Relaxed point defects in Pt17Ge9 (Amm2)

Each is one defect in a periodic cell, named by the atoms that it adds and removes. Nearby atoms may have rearranged, and its site needn't be the most stable one. Unless it was free, the lattice is the bulk crystal's, which may come from another functional.

One Pt vacancy (Ge27Pt50), relaxed in r2SCAN:
77
Lattice="-10.896 0 0 0 5.7593 -9.8908 0 0 -19.7817" pbc="T T T"
Ge -5.453 5.73 -29.619
Ge -1.811 5.73 -29.619
Pt -10.686 5.722 -28.009
Pt -7.474 5.722 -28.009
Pt -3.632 5.739 -27.882
Ge -3.632 3.859 -26.357
Pt -7.252 4.272 -24.064
Pt -0.012 4.272 -24.064
Pt -3.632 4.226 -23.971
Ge -9.08 5.699 -23.251
Ge -6.883 2.032 -23.101
Ge -0.381 2.032 -23.101
Ge -3.632 1.976 -23.025
Pt -5.504 3.628 -21.716
Pt -1.76 3.628 -21.716
Pt -10.779 5.751 -21.362
Pt -7.381 5.751 -21.362
Pt -7.2 1.623 -20.614
Pt -0.064 1.623 -20.614
Pt -3.632 1.659 -20.599
Ge -3.632 3.909 -19.751
Ge -7.241 3.886 -19.737
Ge -0.023 3.886 -19.737
Pt -9.08 5.526 -19.056
Pt -5.469 5.694 -19.057
Pt -1.795 5.694 -19.057
Pt -9.08 2.237 -18.509
Pt -5.479 2.071 -18.278
Pt -1.785 2.071 -18.278
Pt -3.632 4.177 -17.356
Pt -7.247 4.173 -17.295
Pt -0.017 4.173 -17.295
Ge -10.817 1.837 -16.552
Ge -7.343 1.837 -16.552
Ge -3.632 1.877 -16.465
Ge -9.08 5.756 -16.406
Pt -5.42 3.467 -15.189
Pt -1.844 3.467 -15.189
Pt -9.08 3.5 -15.108
Pt -7.252 5.756 -14.605
Pt -0.012 5.756 -14.605
Pt -10.895 1.462 -14.19
Pt -7.265 1.462 -14.19
Pt -3.632 1.489 -14.101
Ge -5.459 0.009 -13.33
Ge -1.805 0.009 -13.33
Ge -7.174 3.745 -13.232
Ge -0.09 3.745 -13.232
Ge -3.632 3.792 -13.209
Pt -9.08 2.31 -12.033
Pt -5.464 2.186 -11.871
Pt -1.8 2.186 -11.871
Pt -3.632 0.003 -11.444
Pt -7.236 4.164 -10.809
Pt -3.632 4.162 -10.767
Pt -0.028 4.164 -10.809
Ge -10.822 1.871 -9.955
Ge -7.338 1.871 -9.955
Ge -3.632 1.895 -9.943
Pt -9.08 3.46 -8.697
Pt -5.489 3.649 -8.367
Pt -1.775 3.649 -8.367
Pt -10.882 1.51 -7.564
Pt -7.278 1.51 -7.564
Pt -3.632 1.552 -7.574
Ge -10.773 3.846 -6.663
Ge -7.387 3.846 -6.663
Ge -5.438 0.009 -6.565
Ge -1.826 0.009 -6.565
Pt -5.459 2.355 -5.461
Pt -1.805 2.355 -5.461
Pt -9.08 2.365 -5.412
Pt -3.632 0.056 -4.726
Pt -9.08 1.027 -2.837
Pt -5.431 0.032 -2.491
Pt -1.833 0.032 -2.491
Ge -9.08 0.034 -0.454
